Relaxed crystal structures

LaNbSn2 (I4/mmm), relaxed in r2SCAN:
{"group": "I4/mmm", "cell": {"a": 4.184, "c": 24.74}, "sites": [["La", "4e", 0, 0, 0.1382], ["Nb", "4c", 0, 0.5, 0], ["Sn", "4d", 0, 0.5, 0.25], ["Sn", "4e", 0, 0, 0.4177]]}

LaNbSn2 (Amm2), relaxed in r2SCAN:
{"group": "Amm2", "cell": {"a": 11.273, "b": 5.83, "c": 9.989}, "sites": [["Sn", "2a", 0, 0, 0], ["Nb", "2a", 0, 0, 0.5002], ["Nb", "4d", 0, 0.2504, 0.2498], ["Sn", "4c", 0.2129, 0, 0.3362], ["Sn", "4c", 0.2153, 0, 0.6681], ["La", "4c", 0.274, 0, 0.0063], ["La", "2b", 0.5, 0, 0.369], ["Sn", "2b", 0.5, 0, 0.6976]]}

LaNbSn2 (Cmcm), relaxed in r2SCAN:
{"group": "Cmcm", "cell": {"a": 4.875, "b": 37.866, "c": 4.735}, "sites": [["La", "4c", 0, 0.2867, 0.25], ["La", "4c", 0, 0.6245, 0.25], ["Sn", "4c", 0, 0.1986, 0.25], ["Sn", "4c", 0, 0.8526, 0.25], ["Sn", "4c", 0, 0.4376, 0.25], ["Sn", "4c", 0, 0.0627, 0.25], ["Nb", "4c", 0, 0.519, 0.25], ["Nb", "4c", 0, 0.982, 0.25]]}

LaNb2Sn2 (Cmcm), no spin, relaxed in r2SCAN:
{"group": "Cmcm", "cell": {"a": 4.863, "b": 44.329, "c": 4.692}, "sites": [["La", "4c", 0, 0.2819, 0.25], ["La", "4c", 0, 0.6432, 0.25], ["Sn", "4c", 0, 0.2066, 0.25], ["Sn", "4c", 0, 0.8381, 0.25], ["Sn", "4c", 0, 0.4092, 0.25], ["Sn", "4c", 0, 0.0905, 0.25], ["Nb", "4c", 0, 0.5532, 0.25], ["Nb", "4c", 0, 0.9485, 0.25], ["Nb", "4c", 0, 0.4816, 0.25], ["Nb", "4c", 0, 0.0181, 0.25]]}

LaNbSn2 (Cmcm), relaxed in r2SCAN:
{"group": "Cmcm", "cell": {"a": 4.755, "b": 196.959, "c": 4.577}, "sites": [["La", "4c", 0, 0.2572, 0.25], ["La", "4c", 0, 0.726, 0.25], ["La", "4c", 0, 0.7021, 0.25], ["La", "4c", 0, 0.3157, 0.25], ["La", "4c", 0, 0.3397, 0.25], ["La", "4c", 0, 0.6426, 0.25], ["La", "4c", 0, 0.6185, 0.25], ["La", "4c", 0, 0.3991, 0.25], ["La", "4c", 0, 0.4232, 0.25], ["La", "4c", 0, 0.5584, 0.25], ["Sn", "4c", 0, 0.2402, 0.25], ["Sn", "4c", 0, 0.7704, 0.25], ["Sn", "4c", 0, 0.2861, 0.25], ["Sn", "4c", 0, 0.2142, 0.25], ["Sn", "4c", 0, 0.8018, 0.25], ["Sn", "4c", 0, 0.188, 0.25], ["Sn", "4c", 0, 0.6723, 0.25], ["Sn", "4c", 0, 0.8277, 0.25], ["Sn", "4c", 0, 0.1566, 0.25], ["Sn", "4c", 0, 0.8537, 0.25], ["Sn", "4c", 0, 0.3695, 0.25], ["Sn", "4c", 0, 0.1306, 0.25], ["Sn", "4c", 0, 0.8851, 0.25], ["Sn", "4c", 0, 0.1045, 0.25], ["Sn", "4c", 0, 0.5889, 0.25], ["Sn", "4c", 0, 0.9111, 0.25], ["Sn", "4c", 0, 0.0727, 0.25], ["Sn", "4c", 0, 0.9371, 0.25], ["Sn", "4c", 0, 0.4537, 0.25], ["Sn", "4c", 0, 0.0463, 0.25], ["Nb", "4c", 0, 0.5373, 0.25], ["Nb", "4c", 0, 0.9631, 0.25], ["Nb", "4c", 0, 0.4706, 0.25], ["Nb", "4c", 0, 0.0294, 0.25], ["Nb", "4c", 0, 0.5211, 0.25], ["Nb", "4c", 0, 0.9789, 0.25], ["Nb", "4c", 0, 0.4875, 0.25], ["Nb", "4c", 0, 0.0125, 0.25], ["Nb", "4c", 0, 0.5042, 0.25], ["Nb", "4c", 0, 0.9958, 0.25]]}

LaNbSn2 (Cmcm), relaxed in r2SCAN:
{"group": "Cmcm", "cell": {"a": 4.772, "b": 11.973, "c": 7.279}, "sites": [["La", "4c", 0, 0.4234, 0.25], ["Nb", "4c", 0, 0.7116, 0.25], ["Sn", "8f", 0, 0.1249, 0.05]]}

LaNbSn2 (Pmmm), relaxed in r2SCAN:
{"group": "Pmmm", "cell": {"a": 4.893, "b": 4.768, "c": 37.115}, "sites": [["Sn", "1a", 0, 0, 0], ["Sn", "1f", 0.5, 0.5, 0], ["La", "2s", 0.5, 0, 0.0605], ["Sn", "2r", 0, 0.5, 0.0756], ["Sn", "2q", 0, 0, 0.1331], ["La", "2t", 0.5, 0.5, 0.1446], ["La", "2q", 0, 0, 0.221], ["Sn", "2t", 0.5, 0.5, 0.235], ["Sn", "2s", 0.5, 0, 0.2875], ["La", "2r", 0, 0.5, 0.3103], ["Sn", "2q", 0, 0, 0.3733], ["Sn", "2t", 0.5, 0.5, 0.3729], ["Nb", "2r", 0, 0.5, 0.4173], ["Nb", "2s", 0.5, 0, 0.419], ["Nb", "2q", 0, 0, 0.4554], ["Nb", "2t", 0.5, 0.5, 0.4562], ["Sn", "1g", 0, 0.5, 0.5], ["Sn", "1d", 0.5, 0, 0.5]]}

LaNbSn2 (Amm2), relaxed in r2SCAN:
{"group": "Amm2", "cell": {"a": 4.827, "b": 4.633, "c": 57.826}, "sites": [["Nb", "2a", 0, 0, 0.0002], ["Nb", "2b", 0.5, 0, 0.5], ["Nb", "2a", 0, 0, 0.5264], ["Nb", "2b", 0.5, 0, 0.0257], ["Nb", "2a", 0, 0, 0.4745], ["Nb", "2b", 0.5, 0, 0.9738], ["Sn", "2a", 0, 0, 0.0573], ["Sn", "2b", 0.5, 0, 0.5569], ["Sn", "2a", 0, 0, 0.943], ["Sn", "2b", 0.5, 0, 0.443], ["La", "2a", 0, 0, 0.5977], ["Sn", "2b", 0.5, 0, 0.1129], ["Sn", "2b", 0.5, 0, 0.6468], ["La", "2a", 0, 0, 0.1562], ["La", "2b", 0.5, 0, 0.705], ["Sn", "2a", 0, 0, 0.2132], ["Sn", "2a", 0, 0, 0.7501], ["La", "2b", 0.5, 0, 0.2602], ["Sn", "2a", 0, 0, 0.2995], ["Sn", "2b", 0.5, 0, 0.8008], ["La", "2b", 0.5, 0, 0.3406], ["Sn", "2a", 0, 0, 0.8536], ["Sn", "2a", 0, 0, 0.3872], ["La", "2b", 0.5, 0, 0.9022]]}

LaNbSn2 (Amm2), relaxed in r2SCAN:
{"group": "Amm2", "cell": {"a": 4.601, "b": 4.802, "c": 58.887}, "sites": [["Nb", "2a", 0, 0, 0.0002], ["Nb", "2b", 0.5, 0, 0.5], ["Nb", "2b", 0.5, 0, 0.0261], ["Nb", "2a", 0, 0, 0.5253], ["Nb", "2a", 0, 0, 0.4742], ["Nb", "2b", 0.5, 0, 0.9749], ["Sn", "2a", 0, 0, 0.0568], ["Sn", "2b", 0.5, 0, 0.5563], ["La", "2b", 0.5, 0, 0.0967], ["Sn", "2a", 0, 0, 0.6117], ["Sn", "2b", 0.5, 0, 0.645], ["La", "2a", 0, 0, 0.1546], ["La", "2b", 0.5, 0, 0.702], ["Sn", "2a", 0, 0, 0.211], ["Sn", "2b", 0.5, 0, 0.246], ["La", "2a", 0, 0, 0.7571], ["Sn", "2a", 0, 0, 0.2981], ["Sn", "2b", 0.5, 0, 0.8011], ["La", "2b", 0.5, 0, 0.3427], ["Sn", "2a", 0, 0, 0.8551], ["Sn", "2b", 0.5, 0, 0.8877], ["La", "2a", 0, 0, 0.4032], ["Sn", "2b", 0.5, 0, 0.4434], ["Sn", "2a", 0, 0, 0.9435]]}

LaNbSn2 (I41/amd), relaxed in r2SCAN:
{"group": "I4_1/amd", "origin": 2, "cell": {"a": 4.806, "c": 75.712}, "sites": [["La", "8e", 0, 0.25, 0.1065], ["La", "8e", 0, 0.25, 0.4378], ["Sn", "8e", 0, 0.25, 0.5996], ["Sn", "8e", 0, 0.25, 0.9262], ["Sn", "8e", 0, 0.25, 0.0314], ["Sn", "8e", 0, 0.25, 0.5313], ["Nb", "8e", 0, 0.25, 0.4903], ["Nb", "8e", 0, 0.25, 0.9913]]}

La2Nb3Sn5 (Fmmm), no spin, relaxed in r2SCAN:
{"group": "Fmmm", "cell": {"a": 17.131, "b": 5.844, "c": 10.079}, "sites": [["Sn", "4a", 0, 0, 0], ["Nb", "4b", 0, 0, 0.5], ["Nb", "8c", 0, 0.25, 0.25], ["Sn", "16n", 0.142, 0, 0.3366], ["La", "8g", 0.1792, 0, 0]]}

LaNbSn2 (Pmma), relaxed in r2SCAN:
{"group": "Pmma", "cell": {"a": 4.721, "b": 4.874, "c": 37.973}, "sites": [["La", "2e", 0.25, 0, 0.0472], ["Sn", "2f", 0.25, 0.5, 0.9749], ["Sn", "2e", 0.25, 0, 0.8906], ["Sn", "2f", 0.25, 0.5, 0.1097], ["Nb", "2e", 0.25, 0, 0.1529], ["Nb", "2f", 0.25, 0.5, 0.8449], ["Nb", "2e", 0.25, 0, 0.8104], ["Nb", "2f", 0.25, 0.5, 0.1917], ["Sn", "2e", 0.25, 0, 0.2347], ["Sn", "2f", 0.25, 0.5, 0.7648], ["La", "2f", 0.25, 0.5, 0.2967], ["Sn", "2e", 0.25, 0, 0.6807], ["Sn", "2e", 0.25, 0, 0.3703], ["La", "2f", 0.25, 0.5, 0.6147], ["La", "2e", 0.25, 0, 0.4585], ["Sn", "2f", 0.25, 0.5, 0.5284]]}

LaSn2 (Cmmm), no spin, relaxed in r2SCAN:
{"group": "Cmmm", "cell": {"a": 4.518, "b": 16.925, "c": 4.661}, "sites": [["La", "4i", 0, 0.1424, 0], ["Sn", "4j", 0, 0.308, 0.5], ["Sn", "2b", 0.5, 0, 0], ["Sn", "2d", 0, 0, 0.5]]}

LaNbSn2 (C2/m), relaxed in r2SCAN:
{"group": "C2/m", "cell": {"a": 69.877, "b": 4.79, "c": 7.637, "beta": 95.47}, "sites": [["La", "4i", 0.013, 0, 0.2634], ["La", "4i", 0.0482, 0, 0.7637], ["La", "4i", 0.0812, 0, 0.3369], ["La", "4i", 0.107, 0, 0.8802], ["La", "4i", 0.145, 0, 0.3226], ["La", "4i", 0.1622, 0, 0.797], ["Nb", "4i", 0.2021, 0, 0.5446], ["Nb", "4i", 0.2164, 0, 0.9171], ["Nb", "4i", 0.2302, 0, 0.2842], ["Nb", "4i", 0.2617, 0, 0.05], ["Nb", "4i", 0.2762, 0, 0.4234], ["Nb", "4i", 0.29, 0, 0.7787], ["Sn", "4i", 0.1877, 0, 0.1722], ["Sn", "4i", 0.2459, 0, 0.6815], ["Sn", "4i", 0.3047, 0, 0.1672], ["Sn", "4i", 0.3224, 0, 0.5329], ["Sn", "4i", 0.3575, 0, 0.987], ["Sn", "4i", 0.3735, 0, 0.3882], ["Sn", "4i", 0.3901, 0, 0.7871], ["Sn", "4i", 0.4176, 0, 0.3522], ["Sn", "4i", 0.4288, 0, 0.988], ["Sn", "4i", 0.4521, 0, 0.6369], ["Sn", "4i", 0.4782, 0, 0.0173], ["Sn", "4i", 0.4821, 0, 0.3976]]}
